Relaxed surfaces of Ca2Rh5NiB2 (P4/mbm)

Miller indices refer to the conventional cell with roughly a = 9.6 Å, c = 3.1 Å. A slab's termination, or an adsorbate's site, needn't be the most stable one. Unless it was free, the lattice is the bulk crystal's, which may come from another functional.

A (211) slab (20 B, 20 Ca, 10 Ni and 50 Rh atoms, net moment 5.2 μB), relaxed in PBEsol with the first 34 atoms held:
100
Lattice="9.9712 0 0 -1.7232 11.0558 0 0 0 26.8094" pbc="T T F"
Ca 4.445 2.346 11.223
Rh 3.532 10.66 11.345
Rh 4.962 5.221 11.496
Rh 7.579 6.865 11.463
Ca 4.912 8.081 11.575
B 7.659 8.941 12.05
B 3.105 6.17 12.054
Rh 1.778 1.852 12.34
Rh 2.162 8.087 12.369
Ni 1.108 10.498 12.355
Rh 6.094 10.498 12.355
B 6.252 0.998 12.66
B 0.835 3.77 12.656
Ca 9 1.858 13.135
Rh 6.333 3.075 13.247
Rh 8.949 4.718 13.214
Rh -1.316 10.335 13.364
Ca -0.505 7.593 13.487
Ca 3.583 3.766 13.638
Rh 1.539 5.68 13.562
Ni 6.525 5.68 13.562
Rh 4.394 1.024 13.761
Rh 4.101 6.641 13.911
Rh 6.717 8.284 13.878
Ca 4.05 9.501 13.99
B 2.243 7.59 14.469
B 6.798 10.361 14.465
Ni 1.97 0.862 14.77
Rh 6.956 0.862 14.77
Rh 0.916 3.272 14.755
Rh 1.3 9.507 14.784
B 5.39 2.418 15.075
B -0.026 5.189 15.071
Ca 8.138 3.278 15.55
Ca -0.969 10.336 7.371
Rh 7.688 8.02 7.687
Ca 0.707 4.732 7.932
Rh 3.438 5.385 7.86
Ni 2.627 7.795 8.019
B 6.274 9.481 7.967
Rh 1.815 10.19 7.952
B 2.667 1.011 8.067
Ca 5.496 1.271 8.119
Rh 0.645 1.862 8.543
Rh 8.159 0.404 8.591
Ca 5.59 6.749 8.65
Rh 0.244 7.894 8.564
Rh 3.087 2.945 8.742
Rh 4.377 9.521 8.802
Ni 8.263 2.987 9.024
Rh 8.145 5.545 9.085
Rh 5.898 3.957 9.23
B 8.423 7.551 9.588
B 4.019 4.69 9.679
Rh 2.702 0.451 10.036
Rh 6.924 9.129 9.979
Rh 2.984 6.638 10.061
Ni 1.953 9.062 10.094
B 5.364 10.695 10.244
B 1.749 2.35 10.254
Ca -0.007 0.342 10.696
Rh -0.112 3.292 10.837
Rh 7.135 1.664 10.851
Ca 0.337 6.137 10.896
Rh -0.48 8.921 10.964
Rh 2.372 4.284 11.146
Ni 7.428 4.267 11.183
Rh 8.072 6.05 15.609
Rh 5.552 4.457 15.675
Rh 9.521 0.626 15.796
Ni 5.648 7.086 15.913
Rh 0.688 7.043 15.991
Ca -1.395 9 15.972
Ca 2.771 5.261 16.072
Rh 3.599 2.442 16.156
Rh 3.193 8.052 16.292
Rh 5.888 9.716 16.275
Ca 3.086 11.002 16.374
B 7.684 0.732 16.95
Ni 1.254 2.12 16.93
B 1.321 8.961 16.885
Rh 0.096 4.661 17.172
Rh 6.09 2.291 17.269
Rh 0.375 10.898 17.279
B -0.913 6.465 17.459
B 4.552 3.826 17.577
Rh 7.231 7.356 17.835
Rh 8.975 2.188 17.949
Rh 4.811 5.815 17.927
Ni 4.874 8.303 18.072
Rh 2.598 3.751 18.254
Rh -0.113 8.294 18.318
Rh 4.841 10.773 18.513
Ca 7.281 4.636 18.576
Rh 2.484 9.442 18.587
B 7.333 1.494 18.747
Ca 7.721 10.438 18.82
Ca 2.098 6.607 18.936
B 0.651 10.018 19.047
Ca 3.866 1.449 19.124

A (211) slab (20 B, 20 Ca, 10 Ni and 50 Rh atoms, net moment 4.3 μB), relaxed in PBEsol with the first 36 atoms held:
100
Lattice="9.9712 0 0 -1.7232 11.0558 0 0 0 27.0913" pbc="T T F"
Rh 1.539 5.68 11.434
Ni 6.525 5.68 11.434
Ca -0.505 7.593 11.358
Ca 3.583 3.766 11.509
Rh 4.394 1.024 11.632
Rh 6.717 8.284 11.749
Rh 4.101 6.641 11.782
Ca 4.05 9.501 11.861
B 2.243 7.59 12.34
B 6.798 10.361 12.336
Ni 1.97 0.862 12.641
Rh 6.956 0.862 12.641
Rh 0.916 3.272 12.627
Rh 1.3 9.507 12.656
B 5.39 2.418 12.946
B -0.026 5.189 12.942
Ca 8.138 3.278 13.421
Rh 5.471 4.495 13.533
Rh 8.087 6.138 13.5
Rh 9.517 0.699 13.65
Rh 0.678 7.099 13.849
Ni 5.663 7.099 13.849
Ca -1.366 9.013 13.773
Ca 2.722 5.186 13.924
Rh 3.532 2.444 14.047
Rh 3.239 8.061 14.197
Rh 5.855 9.704 14.164
Ca 3.188 10.921 14.276
B 7.659 0.725 14.751
B 1.381 9.01 14.755
Rh 0.055 4.692 15.042
Ni 1.108 2.282 15.056
Rh 6.094 2.282 15.056
Rh 0.439 10.927 15.071
B 4.529 3.838 15.361
B -0.888 6.609 15.357
Rh 6.878 9.364 8.002
Ca 0.232 0.381 8.104
Rh 2.147 7.043 8.062
Rh 2.929 0.824 8.229
B 3.582 5.721 8.185
Ca -0.394 5.945 8.208
B 1.812 2.513 8.33
Ca 4.815 2.85 8.269
Ni 1.812 9.499 8.268
B 5.495 10.875 8.261
Ca 4.585 8.229 8.676
Rh -0.206 3.207 8.84
Rh 7.398 1.807 8.885
Rh 2.216 4.406 8.991
Rh -0.427 8.852 8.989
Rh 3.605 11.023 9.095
Ni 7.359 4.414 9.323
Rh 7.225 7 9.428
Rh 5.024 5.451 9.478
B 3.053 6.273 9.926
B 7.657 9.003 9.876
Rh 1.858 1.94 10.332
Rh 6.091 10.518 10.272
Ni 1.082 10.57 10.329
Rh 2.029 8.128 10.359
B 6.281 1.084 10.543
B 0.828 3.789 10.557
Ca 9.113 1.75 11.033
Rh 8.971 4.712 11.136
Rh 6.304 3.083 11.154
Rh -1.309 10.318 11.263
Ca 7.211 4.752 15.882
Rh 7.219 7.509 15.921
Rh 4.662 5.886 15.96
Rh 8.649 2.064 16.072
Ni 4.783 8.502 16.187
Rh -0.157 8.47 16.251
Ca 7.724 10.427 16.253
Rh 2.727 3.866 16.427
Ca 1.903 6.681 16.362
Rh 6.761 0.087 16.571
Rh 2.337 9.472 16.562
Ca 3.944 1.36 16.662
B 6.805 2.16 17.233
Ni 0.394 3.517 17.235
B 0.447 10.411 17.182
Rh 1.228 1.212 17.475
Rh -0.774 6.126 17.462
Rh 5.196 3.722 17.573
B 8.213 7.982 17.785
B 3.678 5.254 17.881
Rh 6.329 8.819 18.12
Rh 8.109 3.628 18.228
Rh 3.947 7.249 18.212
Ni 3.971 9.747 18.36
Rh 1.729 5.163 18.544
Rh -0.939 9.702 18.576
Rh 5.661 1.155 18.803
Rh 1.614 10.782 18.812
Ca 6.419 6.095 18.866
Ca 8.576 0.816 19.039
B 6.479 2.91 19.016
Ca 1.234 8.01 19.238
Ca 2.879 2.775 19.341

A (311) slab (20 B, 20 Ca, 10 Ni and 50 Rh atoms, net moment 7.4 μB), relaxed in PBEsol with the first 34 atoms held:
100
Lattice="9.9712 0 0 -2.5848 12.7073 0 0 0 25.4688" pbc="T T F"
Rh 6.333 4.795 10.818
Rh 4.101 8.422 10.793
Ca 9 3.579 10.94
Ca 3.583 5.548 11.071
Rh 1.3 11.402 11.106
B 2.243 9.46 11.16
Rh 0.407 1.091 11.655
Rh 4.394 2.879 11.713
B -0.026 7.218 12.207
Rh 0.916 5.275 12.262
Ca -1.366 11.129 12.297
Ca 5.773 0.391 12.428
Rh 5.855 11.883 12.549
Rh 8.087 8.255 12.575
B 8.521 1.326 12.731
Ni 1.97 2.912 12.734
Rh 6.956 2.912 12.734
B 5.39 4.498 12.738
Rh 0.678 9.265 12.734
Ni 5.663 9.265 12.734
Rh 5.471 6.648 12.919
Rh 3.239 10.275 12.894
Ca 8.138 5.432 13.041
Rh 3.024 0.548 13.207
Ca 2.722 7.401 13.172
B 1.381 11.313 13.262
Rh -0.454 2.944 13.756
Rh 3.532 4.732 13.814
B -0.888 9.071 14.308
Ca 0.357 0.275 14.398
Rh 0.055 7.128 14.363
Ca 4.912 2.244 14.529
Rh 7.579 1.028 14.651
Rh 7.226 10.108 14.676
Ca 0.188 7.159 7.732
Ca 4.891 9.315 7.678
Rh 3.237 12.041 7.829
Ca -0.154 1.6 8.191
B 1.759 3.582 8.224
Ca 4.624 3.799 8.326
Rh 2.614 1.744 8.432
Rh -0.168 4.506 8.515
B 7.002 0.798 8.599
Rh 2.335 5.639 8.614
Rh 7.342 8.282 8.597
B 7.396 10.333 8.607
Rh 5.945 11.925 8.602
Rh 7.259 2.985 8.809
Ni 7.384 5.665 8.753
Ni 0.986 12.083 8.848
Rh 4.977 6.763 8.874
B 3.095 7.64 9.03
Rh 2.292 9.631 9.03
Rh -1.464 11.983 9.416
Rh 5.195 1.217 9.601
Ca -0.444 9.378 9.964
B 0.871 5.382 10.1
Rh 1.785 3.42 10.291
Ca 4.089 11.197 10.352
Rh -0.987 6.48 10.475
Rh 6.694 10.043 10.542
Rh 7.823 1.084 10.626
B 6.236 2.698 10.618
Rh 1.513 7.488 10.575
B 6.751 12.209 10.578
Ni 2.806 1.015 10.733
Ni 6.526 7.404 10.74
Ni 1.134 4.808 14.736
Ni 4.8 11.126 14.728
Rh 6.088 4.739 14.842
B 7.675 3.125 14.85
B 4.576 6.321 14.891
Rh 4.632 8.487 14.927
Rh -0.158 11.043 14.894
Rh 2.342 12.05 14.994
Ca 7.237 7.334 15.117
Rh 2.155 2.403 15.178
B 3.069 0.441 15.369
Ca 1.799 9.152 15.505
Rh 8.716 4.606 15.868
Rh 2.819 6.547 16.053
Rh -0.937 8.899 16.439
B -1.739 10.89 16.439
Ni 0.369 6.447 16.62
Rh 6.349 11.768 16.595
Ni 6.528 0.158 16.715
Rh 6.652 2.838 16.66
Rh 1.605 0.184 16.855
B 6.909 5.025 16.87
Rh 5.381 6.605 16.867
B 3.93 8.197 16.862
Rh 3.984 10.248 16.872
Rh 4.108 1.317 16.954
Rh 1.326 4.079 17.037
Ca 9.287 2.024 17.143
B 2.181 2.241 17.245
Ca 4.094 4.223 17.277
Rh 8.089 6.49 17.64
Ca 1.167 11.371 17.737
Ca 6.436 9.216 17.791

A (111) slab (16 B, 16 Ca, 8 Ni and 40 Rh atoms, net moment 3.5 μB), relaxed in PBEsol with the first 30 atoms held:
80
Lattice="9.9712 0 0 0.8616 9.9339 0 0 0 25.5915" pbc="T T F"
Ca 6.635 1.512 10.982
Rh 1.269 2.539 11.162
Rh 8.056 6.012 11.162
B 2.559 6.918 11.264
Rh 3.885 0.937 11.529
Rh 6.685 8.757 11.529
B 9.383 1.754 11.934
B 7.113 4.229 11.934
Ca 5.306 6.199 11.934
Ca 2.08 9.718 11.934
Rh 2.639 5.047 12.338
Rh 0.701 7.16 12.338
B 4.828 8.999 12.603
Rh 5.256 3.444 12.706
Rh 9.302 9.905 12.706
Ca 9.861 4.471 12.886
Ni 2.832 2.597 13.278
Rh 7.817 2.597 13.278
Rh 3.262 7.564 13.278
Ni 8.248 7.564 13.278
Ca 5.773 0.722 13.67
Rh 0.407 1.749 13.85
Rh 7.194 5.222 13.85
B 1.697 6.128 13.952
Rh 3.024 0.147 14.217
Rh 5.824 7.967 14.217
B 8.521 0.964 14.622
B 6.252 3.439 14.622
Ca 4.445 5.409 14.622
Ca 1.218 8.928 14.622
Ca 1.664 6.098 7.275
Ca 7.339 2.158 7.944
Rh 9.469 4.112 8.074
Rh 4.861 9.03 8.137
Ca 1.702 0.556 8.379
Ni 4.497 3.949 8.408
Ca 6.118 6.615 8.379
Ni 9.739 9.106 8.408
Rh 2.16 3.352 8.732
Rh 8.942 6.83 8.732
B 3.438 7.725 8.676
Rh 4.457 1.606 8.95
Rh 7.401 9.268 8.95
B 0.272 2.639 9.267
B 8.069 5.01 9.267
Rh 3.453 5.854 9.594
Rh 1.576 7.901 9.594
B 5.65 9.753 9.945
Rh 9.327 0.869 9.994
Rh 6.226 4.25 9.994
Ca 0.76 5.269 10.21
Rh 8.646 3.356 10.62
Rh 4.111 8.342 10.614
Ni 3.729 3.381 10.678
Ni 9.107 8.39 10.678
Rh 1.85 4.365 15.023
Rh 9.925 6.433 15.023
Rh 4.405 2.684 15.255
Rh 8.471 9.123 15.255
B 4.032 8.27 15.386
Ni 1.982 1.983 15.648
Ni 7.563 6.77 15.648
Ca 8.919 3.607 15.802
Rh 2.47 6.837 16.004
Rh 6.903 1.758 16.096
Rh 9.507 0.913 16.478
Rh 6.286 4.426 16.478
B 0.95 5.443 16.734
Rh 5.333 7.081 16.742
Rh 2.961 9.669 16.742
Ca 5.782 9.874 17.017
B 7.754 0.048 17.141
B 5.272 2.754 17.141
B 3.669 7.936 17.306
Rh 1.114 3.558 17.43
Rh 9.057 5.769 17.43
Rh 3.429 2.141 17.652
Rh 7.845 8.198 17.652
Ca 3.593 4.899 17.861
Ca 10.607 8.123 17.861

A (101) slab (16 B, 16 Ca, 8 Ni and 40 Rh atoms, net moment 1.8 μB), relaxed in PBEsol with the first 32 atoms held:
80
Lattice="9.5307 0 0 0 9.9712 0 0 0 26.0517" pbc="T T F"
Rh 4.765 2.154 10.925
Ni 4.765 7.14 10.925
Rh 2.085 1.531 11.116
B 1.187 6.005 11.274
Ca 7.843 5.526 11.421
Rh 8.879 0.161 11.538
Rh 4.114 9.564 11.712
Ca 3.078 4.198 11.829
B 5.952 3.719 11.977
Rh 6.851 8.193 12.134
Ni 0 2.585 12.325
Rh 0 7.57 12.325
Rh 2.68 6.948 12.517
B 3.578 1.45 12.674
Ca 6.453 0.972 12.822
Rh 5.417 5.577 12.938
Rh 0.652 5.009 13.113
Ca 1.688 9.614 13.23
B 8.344 9.136 13.377
Rh 7.445 3.639 13.535
Rh 4.765 3.016 13.726
Ni 4.765 8.001 13.726
Rh 2.085 2.393 13.918
B 1.187 6.867 14.075
Ca 7.843 6.388 14.222
Rh 8.879 1.022 14.339
Rh 4.114 0.454 14.514
Ca 3.078 5.06 14.631
B 5.952 4.581 14.778
Rh 6.851 9.055 14.935
Ni 0 3.446 15.127
Rh 0 8.432 15.127
Ca 1.85 7.838 7.409
Rh 0.592 3.145 7.98
Ca 7.682 4.823 8.048
Rh 4.846 1.369 8.277
Rh 7.601 2.083 8.266
Ca 3.385 3.639 8.273
Rh 2.104 0.941 8.517
B 1.039 5.022 8.538
B 8.214 7.994 8.517
Ni 4.652 6.484 8.559
Rh 4.073 8.79 8.947
Rh 9.252 9.576 8.856
B 5.973 2.865 9.166
Rh 0.021 6.692 9.445
Rh 6.762 7.166 9.499
Rh 2.58 6.008 9.626
B 3.627 0.656 9.849
Ca 6.519 9.947 9.755
Ni 9.508 1.844 9.922
Rh 5.455 4.688 10.098
Rh 0.617 4.193 10.413
Ca 1.788 8.685 10.423
B 8.414 8.273 10.51
Rh 7.415 2.841 10.799
Rh 2.65 7.745 15.253
B 3.648 2.313 15.542
Ca 6.554 1.901 15.629
Rh 5.382 6.393 15.639
Rh 0.69 5.898 15.954
Ni 4.743 8.742 16.13
B 8.392 9.93 16.203
Ca 1.754 0.639 16.297
Rh 7.345 4.578 16.426
Rh 1.997 3.42 16.553
Rh 4.786 3.894 16.607
B 1.208 7.721 16.886
Rh 8.838 1.796 17.104
Rh 4.486 1.01 17.196
B 3.449 2.592 17.535
Ni 9.418 4.102 17.492
B 5.804 5.564 17.514
Rh 6.869 9.645 17.535
Ca 8.15 6.947 17.779
Rh 2.836 8.503 17.786
Rh 0.08 9.217 17.775
Ca 2.916 5.763 18.004
Rh 5.358 7.441 18.072
Ca 6.616 2.748 18.643
